Relaxed structures: P-6m2 MoP(10-11) on Fm-3m TiC(100)

6 cells of MoP(10-11) on 9 of TiC(100), with [2-1-1-3] along [011]; the film is strained by +3.7% and −1.1% in the plane and −0.5% along its normal. The learned potential PET-MAD placed the film on the substrate, for up to three pairs of terminations. DFT then relaxed up to 6 Å on each side of the interface, with the rest of the substrate held and the rest of the film rigid, and the same atoms of each slab alone.

The interface (54 C, 36 Mo, 36 P and 54 Ti atoms), relaxed in r2SCAN+rVV10:
180
Lattice="-9.1767 0 0 -3.0589 -9.1767 0 0 0 38.4" pbc="T T F"
C -9.178 -6.118 7.398
C -6.119 -6.118 7.398
C -3.06 -6.118 7.398
C -9.178 -3.059 7.398
C -6.119 -3.059 7.398
C -3.06 -3.059 7.398
C -6.119 0 7.398
C -3.06 0 7.398
C -0.001 0 7.398
Ti -10.708 -7.647 7.498
Ti -7.649 -7.647 7.498
Ti -4.59 -7.647 7.498
Ti -7.649 -4.588 7.498
Ti -4.59 -4.588 7.498
Ti -1.531 -4.588 7.498
Ti -7.649 -1.529 7.498
Ti -4.59 -1.529 7.498
Ti -1.531 -1.529 7.498
Ti -9.178 -9.175 9.587
Ti -6.119 -9.175 9.587
Ti -3.06 -9.175 9.587
C -10.708 -7.648 9.571
C -7.649 -7.648 9.571
C -4.59 -7.648 9.571
Ti -9.178 -6.116 9.587
Ti -6.119 -6.116 9.587
Ti -3.06 -6.116 9.587
C -7.649 -4.589 9.571
C -4.59 -4.589 9.571
C -1.531 -4.589 9.571
Ti -9.178 -3.057 9.587
Ti -6.119 -3.057 9.587
Ti -3.06 -3.057 9.587
C -7.649 -1.53 9.571
C -4.59 -1.53 9.571
C -1.531 -1.53 9.571
Ti -10.707 -7.645 11.732
Ti -7.648 -7.645 11.732
Ti -4.589 -7.645 11.732
C -9.177 -6.119 11.724
C -6.118 -6.119 11.724
C -3.059 -6.119 11.724
Ti -7.648 -4.586 11.732
Ti -4.589 -4.586 11.732
Ti -1.53 -4.586 11.732
C -9.177 -3.06 11.724
C -6.118 -3.06 11.724
C -3.059 -3.06 11.724
Ti -7.648 -1.527 11.732
Ti -4.589 -1.527 11.732
Ti -1.53 -1.527 11.732
C -6.118 -0.001 11.724
C -3.059 -0.001 11.724
C 0 -0.001 11.724
Ti -6.126 -9.172 13.87
Ti -3.057 -9.164 13.888
C -10.722 -7.65 13.897
C -7.652 -7.647 13.89
C -4.592 -7.64 13.9
Ti -9.19 -6.117 13.873
Ti -6.12 -6.111 13.883
Ti -3.071 -6.118 13.893
C -7.659 -4.578 13.899
C -4.595 -4.583 13.898
C -1.538 -4.589 13.897
Ti -9.176 -3.054 13.873
Ti -3.077 -3.066 13.872
Ti -6.125 -3.049 13.894
C -7.655 -1.523 13.899
C -4.6 -1.533 13.898
C -1.54 -1.526 13.907
Ti -6.133 -0.003 13.893
Ti -7.659 -7.646 15.986
Ti -4.602 -7.635 16.046
C -9.19 -6.122 16.012
C -6.136 -6.095 16.041
Ti -7.665 -4.567 16.013
Ti -4.612 -4.591 16.048
Ti -1.538 -4.598 16.011
C -9.205 -3.038 16.038
Ti -4.604 -1.539 16.042
Ti -1.545 -1.523 15.959
C -3.055 -0.007 16.027
C -3.091 -9.172 16.098
Ti -10.729 -7.654 16.051
C -3.07 -6.112 16.09
C -3.066 -3.062 16.068
C -6.144 -3.048 16.09
Ti -7.67 -1.504 16.064
C -6.132 -0.002 16.073
Ti -9.165 -6.146 18.041
Ti -6.156 -9.154 18.059
Ti -6.201 -6.077 18.117
Ti -3.084 -3.113 18.111
Ti -9.227 -3.046 18.082
Ti -9.129 -9.165 18.178
Ti -3.12 -9.098 18.229
C -7.628 -7.631 18.167
Ti -3.052 -6.114 18.21
Ti -6.162 -3.022 18.211
C -4.569 -1.523 18.246
C -10.698 -7.638 18.257
C -4.678 -7.622 18.296
C -10.631 -4.601 18.288
C -7.767 -4.569 18.296
C -4.616 -4.579 18.265
C -7.717 -1.504 18.289
C -1.695 -1.587 18.649
Mo -10.256 -7.623 20.349
Mo -9.18 -4.593 20.269
Mo -4.582 -4.583 20.339
Mo -7.994 -1.501 20.344
Mo -3.553 -1.478 20.292
Mo -5.509 -7.667 20.356
P -1.156 -2.342 20.383
P -7.899 -8.543 20.553
P -6.81 -5.534 20.637
P -2.288 -5.494 20.615
P -3.223 -8.605 20.742
P -5.782 -2.48 20.709
Mo -2.323 -3.715 22.323
Mo -7.919 -6.849 22.364
Mo -3.343 -6.81 22.42
Mo -6.897 -3.787 22.413
Mo -5.888 -0.682 22.404
Mo -1.283 -0.741 22.386
P -9.198 -4.62 22.707
P -3.572 -1.561 22.73
P -10.203 -7.678 22.795
P -5.602 -7.708 22.776
P -4.569 -4.625 22.803
P -8.144 -1.593 22.8
Mo -11.242 -9.026 24.508
Mo -6.654 -9.027 24.49
Mo -5.632 -5.968 24.503
Mo -10.219 -5.947 24.489
Mo -9.207 -2.916 24.488
Mo -4.611 -2.885 24.494
P -7.899 -6.851 24.815
P -3.297 -6.854 24.831
P -6.868 -3.801 24.831
P -2.294 -3.788 24.788
P -5.858 -0.731 24.823
P -1.266 -0.743 24.826
Mo -8.944 -8.183 26.57
Mo -4.356 -8.183 26.57
Mo -7.925 -5.124 26.57
Mo -3.336 -5.124 26.57
Mo -6.905 -2.065 26.57
Mo -2.317 -2.065 26.57
P -11.206 -9.061 26.927
P -6.618 -9.061 26.927
P -10.186 -6.002 26.927
P -5.598 -6.002 26.927
P -9.167 -2.943 26.927
P -4.578 -2.943 26.927
Mo -11.268 -7.32 28.649
Mo -6.68 -7.32 28.649
Mo -10.249 -4.261 28.649
Mo -5.66 -4.261 28.649
Mo -9.229 -1.202 28.649
Mo -4.641 -1.202 28.649
P -8.968 -8.184 29.001
P -4.38 -8.184 29.001
P -7.948 -5.125 29.001
P -3.36 -5.125 29.001
P -6.929 -2.067 29.001
P -2.341 -2.067 29.001
Mo -9.066 -6.427 30.626
Mo -4.478 -6.427 30.626
Mo -8.047 -3.368 30.626
Mo -3.458 -3.368 30.626
Mo -7.027 -0.309 30.626
Mo -2.439 -0.309 30.626
P -11.304 -7.353 31.121
P -6.715 -7.353 31.121
P -10.284 -4.294 31.121
P -5.696 -4.294 31.121
P -9.264 -1.236 31.121
P -4.676 -1.236 31.121

The strained slab of P-6m2 MoP(10-11) alone (36 Mo and 36 P atoms), relaxed in r2SCAN+rVV10:
72
Lattice="-9.1767 0 0 -3.0589 -9.1767 0 0 0 24" pbc="T T F"
P -7.987 -8.496 6.654
P -3.398 -8.496 6.654
Mo -10.307 -7.591 6.683
Mo -5.718 -7.591 6.683
P -6.967 -5.437 6.654
P -2.379 -5.436 6.654
Mo -9.287 -4.531 6.683
Mo -4.699 -4.531 6.683
P -5.947 -2.377 6.654
P -1.359 -2.378 6.654
Mo -8.267 -1.473 6.683
Mo -3.679 -1.472 6.683
Mo -8.09 -6.726 8.591
Mo -3.502 -6.725 8.59
Mo -7.07 -3.666 8.591
Mo -2.482 -3.667 8.59
Mo -6.051 -0.608 8.591
Mo -1.462 -0.608 8.59
P -10.35 -7.622 8.961
P -5.762 -7.622 8.961
P -9.33 -4.563 8.961
P -4.742 -4.563 8.961
P -8.311 -1.504 8.961
P -3.722 -1.504 8.961
Mo -11.414 -8.939 10.696
Mo -6.825 -8.939 10.696
Mo -10.394 -5.88 10.696
Mo -5.806 -5.88 10.696
Mo -9.374 -2.821 10.696
Mo -4.786 -2.821 10.696
P -8.069 -6.766 11.007
P -3.481 -6.766 11.007
P -7.05 -3.707 11.007
P -2.462 -3.707 11.007
P -6.03 -0.648 11.007
P -1.442 -0.648 11.007
Mo -9.138 -8.08 12.761
Mo -4.549 -8.08 12.761
Mo -8.118 -5.021 12.761
Mo -3.53 -5.021 12.761
Mo -7.098 -1.962 12.761
Mo -2.51 -1.962 12.761
P -11.399 -8.959 13.118
P -6.811 -8.959 13.118
P -10.38 -5.9 13.118
P -5.791 -5.9 13.118
P -9.36 -2.841 13.118
P -4.772 -2.841 13.118
Mo -11.462 -7.218 14.84
Mo -6.873 -7.218 14.84
Mo -10.442 -4.159 14.84
Mo -5.854 -4.159 14.84
Mo -9.422 -1.1 14.84
Mo -4.834 -1.1 14.84
P -9.161 -8.082 15.192
P -4.573 -8.082 15.192
P -8.142 -5.023 15.192
P -3.553 -5.023 15.192
P -7.122 -1.964 15.192
P -2.534 -1.964 15.192
Mo -9.259 -6.324 16.817
Mo -4.671 -6.324 16.817
Mo -8.24 -3.265 16.817
Mo -3.651 -3.265 16.817
Mo -7.22 -0.206 16.817
Mo -2.632 -0.206 16.817
P -11.497 -7.251 17.312
P -6.909 -7.251 17.312
P -10.477 -4.192 17.312
P -5.889 -4.192 17.312
P -9.458 -1.133 17.312
P -4.869 -1.133 17.312
